Relaxed structures: amorphous W55Ni30B15

A learned potential made each cell by melting and quenching, and DFT then relaxed it at 0 K.

A cell of the glass, with its volume free (B16Ni31W57), relaxed in r2SCAN:
104
Lattice="11.0487 0 0 0 11.0487 0 0 0 11.0487" pbc="T T T"
W 6.975 6.839 0.094
W 9.287 8.063 0.06
W 9.326 2.841 0.333
Ni 10.474 10.101 0.477
W 6.792 4.297 0.803
W 0.63 4.344 0.947
W 2.822 6.112 0.934
W 1.674 8.642 0.896
Ni 6.406 9.677 0.905
Ni 3.778 10.132 0.89
B 5.099 6.062 1.112
B 10.174 0.777 1.429
Ni 4.217 1.382 1.387
W 6.766 1.667 1.4
W 9.275 5.689 1.46
W 4.272 4.001 1.731
W 1.391 0.218 1.842
Ni 2.162 2.683 1.887
Ni 0.518 6.614 2.186
W 4.878 8.092 2.227
B 8.94 1.66 2.302
Ni 7.681 7.98 2.317
Ni 10.806 2.453 2.411
W 8.288 10.527 2.374
W 10.214 8.635 2.503
B 2.912 9.491 2.574
Ni 8.379 3.61 2.722
Ni 5.318 10.793 2.809
W 6.462 5.905 2.981
Ni 2.67 7.432 3.133
B 6.596 9.332 3.316
W 2.079 5.038 3.442
Ni 3.197 1.127 3.48
Ni 10.605 4.651 3.539
W 5.607 2.198 3.653
B 3.356 3.15 3.737
Ni 8.927 6.435 3.691
W 10.456 0.334 3.844
Ni 8.083 1.565 4.112
B 4.534 6.8 4.12
W 1.156 9.292 4.058
Ni 4.723 4.542 4.167
W 1.229 2.621 4.388
W 8.704 8.851 4.649
W 3.893 9.326 4.576
B 4.518 0.398 4.72
Ni 6.231 7.967 4.719
W 7.208 4.056 4.786
W 0.069 7.022 4.797
W 6.622 10.797 5.085
W 9.731 2.977 5.547
W 2.226 0.393 5.592
W 2.652 7.019 5.583
Ni 0.599 4.887 5.751
B 0.05 1.186 5.873
B 0.248 10.474 5.863
W 4.218 2.307 5.982
W 3.009 4.511 5.971
W 8.209 6.469 6.033
W 5.57 5.814 6.06
W 9.106 0.207 6.28
W 6.966 2.141 6.486
Ni 4.699 8.138 6.661
W 10.314 8.743 6.783
W 4.718 10.791 6.916
W 7.413 8.819 7.05
W 2.04 9.147 7.001
W 1.173 2.69 7.057
Ni 0.806 6.784 7.464
W 7.676 4.452 7.648
Ni 10.193 4.471 7.601
B 1.366 4.847 7.821
Ni 3.653 6.098 7.91
W 0.566 0.208 8.036
Ni 2.951 1.033 8.008
W 7.137 0.159 8.221
Ni 5.156 1.922 8.338
W 6.194 6.806 8.444
B 3.817 8.13 8.38
W 9.416 2.017 8.471
W 3.275 3.501 8.499
W 9.185 7.102 8.601
Ni 5.38 9.32 8.641
W 9.382 10.071 8.931
B 0.116 5.588 9.008
W 0.452 8.699 9.367
W 2.989 9.965 9.467
W 7.097 2.695 9.615
W 0.573 3.259 9.558
Ni 2.447 7.414 9.607
B 6.911 5.03 9.681
Ni 1.998 5.253 9.788
Ni 7.323 8.945 9.752
W 9.152 4.93 10.018
W 4.695 5.208 10.092
W 5.335 0.219 10.288
Ni 10.873 1.046 10.442
W 2.501 1.393 10.541
Ni 4.747 2.743 10.61
B 1.141 10.573 10.583
W 4.641 8.01 10.654
Ni 0.194 6.557 10.77
W 8.26 0.343 10.861
B 2.763 3.719 10.886

A cell of the glass, with its volume free (B14Ni29W53), relaxed in r2SCAN:
96
Lattice="10.7728 0 0 0 10.7728 0 0 0 10.7728" pbc="T T T"
W 2.493 0.689 0.086
W 3.065 8.953 0.083
Ni 7.733 6.115 0.231
W 3.75 3.651 0.303
W 3.584 6.357 0.338
Ni 5.532 9.939 0.541
Ni 5.089 1.586 0.57
W 6.708 3.607 0.558
W 8.115 9.069 0.57
W 0.244 9.631 0.726
W 9.956 6.975 0.872
W 10.185 1.454 1.165
W 9.47 4.083 1.343
W 7.496 1.152 1.365
Ni 1.533 7.418 1.352
B 6.664 7.697 1.434
W 1.454 3.05 1.466
B 2.414 5.104 1.684
Ni 6.146 5.771 1.828
B 4.005 10.187 1.775
B 1.369 0.732 1.951
B 5.514 0.457 2.253
Ni 0.608 5.42 2.426
W 4.674 7.993 2.379
W 3.43 1.434 2.572
Ni 6.739 9.645 2.628
Ni 4.167 5.335 2.693
W 5.337 3.159 2.85
W 2.099 9.529 2.832
B 0.085 10.737 2.777
Ni 9.171 9.659 2.859
B 9.508 5.646 3.118
W 7.919 7.208 3.121
Ni 10.699 7.659 3.151
W 7.683 4.053 3.35
W 9.162 1.431 3.636
W 2.485 6.826 3.565
W 2.44 3.952 3.714
Ni 4.552 10.214 3.825
W 1.336 1.474 4.139
W 10.417 3.66 4.091
W 6.488 1.247 4.197
W 5.935 6.011 4.499
Ni 10.695 10.302 4.695
W 6.527 8.789 4.868
Ni 4.031 8.124 4.991
Ni 1.191 8.383 5.042
Ni 8.864 5.511 5.137
W 3.956 1.933 5.153
W 0.686 5.856 5.201
W 9.427 8.212 5.161
Ni 5.906 3.586 5.414
Ni 2.514 10.27 5.37
W 8.316 10.624 5.613
W 3.719 5.307 5.708
W 8.209 2.901 5.875
W 10.572 1.595 6.223
W 1.711 3.54 6.284
B 10.162 4.219 6.325
Ni 7.505 7.024 6.28
W 4.793 10.239 6.369
Ni 6.244 1.363 6.878
W 2.308 7.383 6.933
Ni 2.313 1.222 7.05
W 0.319 9.748 7.139
W 5.07 7.602 7.246
Ni 5.972 5.271 7.251
W 4.307 3.283 7.4
W 10.024 6.979 7.356
Ni 8.417 4.758 7.476
Ni 7.086 9.496 7.454
W 8.692 1.018 7.908
Ni 0.994 5.283 7.916
Ni 10.381 3.288 8.105
W 2.799 9.813 8.127
Ni 6.638 3.064 8.473
W 3.399 5.471 8.596
W 7.643 6.963 8.66
W 4.265 1.273 8.995
B 3.564 7.737 8.99
W 9.415 9.206 9.027
Ni 5.058 9.535 8.971
W 2.073 3.061 9.076
W 0.247 0.997 9.284
B 7.598 4.68 9.35
W 1.156 7.523 9.404
B 7.059 9.032 9.364
B 1.061 9.726 9.478
W 6.817 0.514 9.568
W 9.801 5.363 9.559
Ni 5.654 5.165 9.718
W 8.702 2.701 9.923
B 0.094 3.277 10.283
W 5.639 7.603 10.314
B 8.993 0.341 10.364
Ni 1.313 5.095 10.635

A cell of the glass, with its volume free (B16Ni31W57), relaxed in r2SCAN:
104
Lattice="11.038 0 0 0 11.038 0 0 0 11.038" pbc="T T T"
W 0.024 1.499 0.06
Ni 6.106 3.611 0.485
W 8.207 10.33 0.524
W 7.086 5.872 0.619
Ni 0.935 5.636 0.699
W 0.721 8.318 0.752
W 4.446 1.657 0.971
B 2.737 5.239 1.025
W 9.667 6.008 1.028
W 2.134 3.05 1.074
W 7.067 1.435 1.331
Ni 3.242 8.898 1.423
Ni 10.601 10.419 1.38
Ni 10.698 3.736 1.623
W 2.191 0.166 1.842
Ni 5.035 7.278 1.764
Ni 7.429 8.153 1.799
W 5.624 10.044 1.777
Ni 9.439 1.524 1.921
W 4.518 4.787 2.001
B 0.529 1.902 2.298
Ni 2.429 6.841 2.264
W 8.216 3.963 2.414
B 0.392 6.623 2.57
B 8.191 6.398 2.677
W 9.75 8.182 2.689
B 3.69 2.926 2.789
Ni 5.991 2.915 2.97
W 8.052 10.508 3.248
W 1.822 4.652 3.307
W 1.241 8.99 3.308
B 7.967 1.93 3.504
W 4.311 0.885 3.563
W 10.968 0.229 3.702
Ni 2 2.144 3.708
W 6.392 5.524 3.653
Ni 6.105 8.367 3.704
W 3.874 9.283 3.698
W 10.196 2.826 3.985
W 9.813 5.484 4.074
W 4.046 6.628 4.111
B 5.905 10.376 4.108
Ni 2.287 10.993 4.746
W 4.478 3.732 4.795
W 0.916 6.883 4.823
W 7.983 7.459 4.778
W 6.361 1.399 5.125
W 9.826 9.257 5.129
Ni 8.982 1 5.16
Ni 7.82 3.531 5.224
B 2.379 3.477 5.398
Ni 0.624 4.248 5.545
B 0.787 10.127 5.695
Ni 2.614 8.63 5.787
B 9.938 7.116 5.918
Ni 5.086 8.007 5.926
W 0.787 1.62 5.991
B 9.669 4.054 6.028
W 7.237 9.905 5.957
W 4.519 10.544 6.037
Ni 3.399 1.773 6.076
W 2.875 5.721 6.155
W 5.753 5.501 6.384
Ni 8.314 5.691 6.536
B 6.825 7.638 6.814
W 10.027 10.85 7.145
W 0.519 8.329 7.216
B 6.124 0.511 7.35
Ni 7.912 1.276 7.255
W 5.584 2.876 7.277
B 10.934 3.425 7.36
W 10.729 5.668 7.38
W 2.094 10.67 7.54
W 2.213 3.632 7.702
W 8.845 8.046 7.71
W 8.71 3.422 7.946
W 3.568 7.919 8.076
W 5.649 9.352 8.202
Ni 4.27 5.307 8.337
W 0.525 1.592 8.52
Ni 1.942 6.178 8.457
W 4.23 0.894 8.557
Ni 6.461 6.868 8.655
W 7.863 10.368 8.882
Ni 6.531 4.417 9.183
W 8.619 5.727 9.259
Ni 9.195 1.321 9.439
Ni 1.66 8.932 9.405
W 6.718 1.882 9.59
W 10.522 9.986 9.571
W 11 4.127 9.693
W 11.01 7.018 9.682
W 4.253 3.186 9.831
B 1.805 2.837 9.885
Ni 2.488 4.759 10.146
W 3.639 9.921 10.307
Ni 2.435 1.051 10.353
W 8.672 8.032 10.48
Ni 5.849 10.884 10.451
Ni 4.897 5.702 10.631
W 5.884 8.303 10.662
W 2.965 7.153 10.753
W 8.63 3.486 10.858
B 1.221 10.501 10.919

A cell of the glass, with its volume free (B14Ni29W53), relaxed in r2SCAN:
96
Lattice="10.782 0 0 0 10.782 0 0 0 10.782" pbc="T T T"
W 10.592 2.467 0.288
W 10.058 9.366 0.318
W 9.564 5.163 0.461
W 6.047 0.249 0.965
W 7.687 3.133 0.964
Ni 8.549 7.393 1.029
W 1.647 8.33 0.973
Ni 6.496 8.564 1.056
W 6.317 5.848 1.201
B 2.266 6.079 1.254
W 4.057 7.427 1.548
Ni 2.176 2.206 1.554
W 3.836 4.447 1.641
Ni 1.045 4.464 1.71
W 3.372 10.651 1.81
Ni 9.189 1.361 1.92
Ni 4.769 2.146 2.025
B 9.802 3.741 2.129
W 0.664 10.77 2.06
W 8.374 9.799 2.398
Ni 7.046 1.388 2.849
W 8.519 5.471 2.837
Ni 6.34 3.975 2.881
W 10.393 7.783 2.889
W 5.236 9.107 3.098
B 2.13 3.636 3.341
Ni 2.37 8.778 3.297
W 0.261 2.357 3.364
W 2.429 5.964 3.516
Ni 5.158 6.123 3.49
W 7.423 7.636 3.54
Ni 8.537 3.199 3.686
W 2.703 1.472 3.961
W 5.117 0.633 4.131
W 4.333 3.736 4.171
W 10.771 4.84 4.191
B 3.819 7.645 4.179
W 9.052 0.838 4.329
W 0.88 10.464 4.606
Ni 6.633 2.435 5.008
W 9.578 8.968 5.143
W 7.093 10.02 5.116
Ni 9.198 6.543 5.155
W 6.842 5.106 5.3
Ni 5.659 7.63 5.312
W 1.254 7.774 5.288
W 3.7 9.601 5.571
B 1.464 5.71 5.695
Ni 0.631 1.928 5.895
W 2.311 3.782 5.862
B 7.658 7.889 5.855
W 3.719 6.216 6.032
B 2.343 0.725 6.195
W 8.945 2.965 6.236
B 7.692 1.151 6.279
W 4.197 1.915 6.291
B 4.868 4.223 6.284
Ni 9.658 0.38 6.633
W 10.317 5.026 6.846
B 2.479 8.296 7.109
Ni 10.48 7.656 7.199
W 0.97 10.048 7.182
B 7.958 4.693 7.255
W 6.011 0.252 7.367
Ni 8.17 6.651 7.365
W 6.45 3.016 7.502
W 5.946 8.482 7.532
W 8.51 9.222 7.736
W 5.821 5.764 7.82
Ni 2.224 1.86 8.009
B 1.407 3.793 7.996
W 1.746 6.052 7.999
W 3.472 10.464 8.114
W 3.766 3.959 8.214
Ni 8.246 1.112 8.29
Ni 3.827 7.672 8.324
W 10.602 2.2 8.379
B 4.732 1.826 8.486
Ni 10.164 10.605 9.02
B 7.486 7.753 9.085
W 8.392 3.567 9.241
Ni 10.737 4.598 9.231
W 1.41 8.536 9.218
W 9.694 7.265 9.475
Ni 6.424 1.495 9.688
Ni 6.736 9.761 9.661
Ni 7.508 5.896 9.841
Ni 5.671 7.437 9.953
W 3.672 6.023 10.128
W 2.063 3.656 10.182
W 1.557 0.385 10.321
W 5.552 3.776 10.256
W 3.841 1.619 10.422
W 4.063 9.289 10.406
Ni 1.06 6.157 10.539
Ni 8.431 0.541 10.65

A cell of the glass, with its volume free (B16Ni31W57), relaxed in r2SCAN:
104
Lattice="11.0344 0 0 0 11.0344 0 0 0 11.0344" pbc="T T T"
Ni 6.75 3.326 0.071
W 0.169 9.843 0.07
W 9.291 2.795 0.259
W 5.5 9.102 0.258
Ni 4.963 1.741 0.381
W 1.284 3.872 0.748
Ni 10.26 5.208 1.238
W 6.012 5.722 1.187
W 8.587 9.327 1.182
W 3.133 10.833 1.276
W 0.485 1.292 1.43
B 1.765 8.827 1.361
Ni 3.028 2.332 1.474
Ni 3.439 5.056 1.688
Ni 8.513 6.808 1.724
W 3.695 7.746 1.841
B 6.644 10.245 1.872
W 8.418 1.032 2.042
B 1.163 10.295 2.115
W 0.001 7.531 2.229
W 5.236 3.416 2.345
W 7.971 4.036 2.321
Ni 5.798 0.864 2.409
W 6.519 8.073 2.654
Ni 10.342 10.257 2.67
B 0.49 5.209 2.766
W 10.495 3.177 2.95
B 7.389 6.037 3.206
W 4.685 9.817 3.26
Ni 3.735 1.218 3.488
W 2.037 3.411 3.472
W 2.325 6.102 3.691
W 9.005 8.406 3.749
W 1.86 8.86 3.726
Ni 9.543 5.75 3.845
W 5 6.297 3.751
Ni 7.378 10.372 3.79
W 1.23 0.587 4.011
Ni 7.142 1.986 3.977
B 5.114 2.448 4.368
B 8.831 3.237 4.412
W 9.479 0.871 4.483
B 0.423 4.796 4.519
W 6.744 4.382 4.67
Ni 4.174 4.237 4.851
Ni 10.767 9.528 4.928
Ni 7.331 6.854 5.012
Ni 0.456 6.967 5.201
W 5.692 0.323 5.366
W 3.254 10.286 5.395
W 0.161 2.668 5.592
W 3.061 2.158 5.667
W 5.715 8.687 5.656
B 10.854 0.045 6.133
W 3.016 7.53 6.087
W 2.025 4.882 6.191
W 9.326 7.542 6.227
Ni 5.585 2.599 6.296
W 8.119 2.642 6.409
W 10.003 4.91 6.352
W 8.431 10.268 6.435
W 5.216 6.039 6.509
Ni 1.603 0.515 6.813
B 9.682 1.139 6.792
Ni 7.632 5.388 6.855
W 1.008 9.027 6.939
B 6.777 1.059 7.166
B 6.318 4.026 7.454
Ni 3.927 1.016 7.686
W 7.199 7.831 7.674
Ni 3.522 9.654 7.698
Ni 1.736 2.66 7.789
W 4.037 3.812 7.792
B 0.562 4.257 7.798
Ni 10.298 2.721 7.936
W 0.372 6.541 7.939
B 3.631 6.067 8.038
W 6.109 10.363 8.18
Ni 9.868 8.532 8.343
W 10.584 10.872 8.433
Ni 8.851 6.301 8.673
Ni 2.461 7.575 8.715
W 4.912 8.029 8.727
W 8.175 3.865 8.819
W 8.381 1.212 8.854
W 5.824 2.226 9.006
W 2.007 10.715 9.226
W 2.151 4.816 9.295
W 6.07 5.4 9.276
B 0.703 8.528 9.3
W 8.239 9.669 9.618
W 10.53 4.674 9.79
Ni 4.413 10.903 9.912
W 0.345 1.868 9.955
W 3.001 2.084 9.958
Ni 7.15 7.423 10.413
W 3.955 6.464 10.603
W 9.841 7.327 10.641
Ni 4.402 3.997 10.693
Ni 2.908 8.912 10.66
B 9.52 0.393 10.933
Ni 8.202 5.255 10.921
W 6.951 0.439 10.983
W 1.295 6.868 10.985
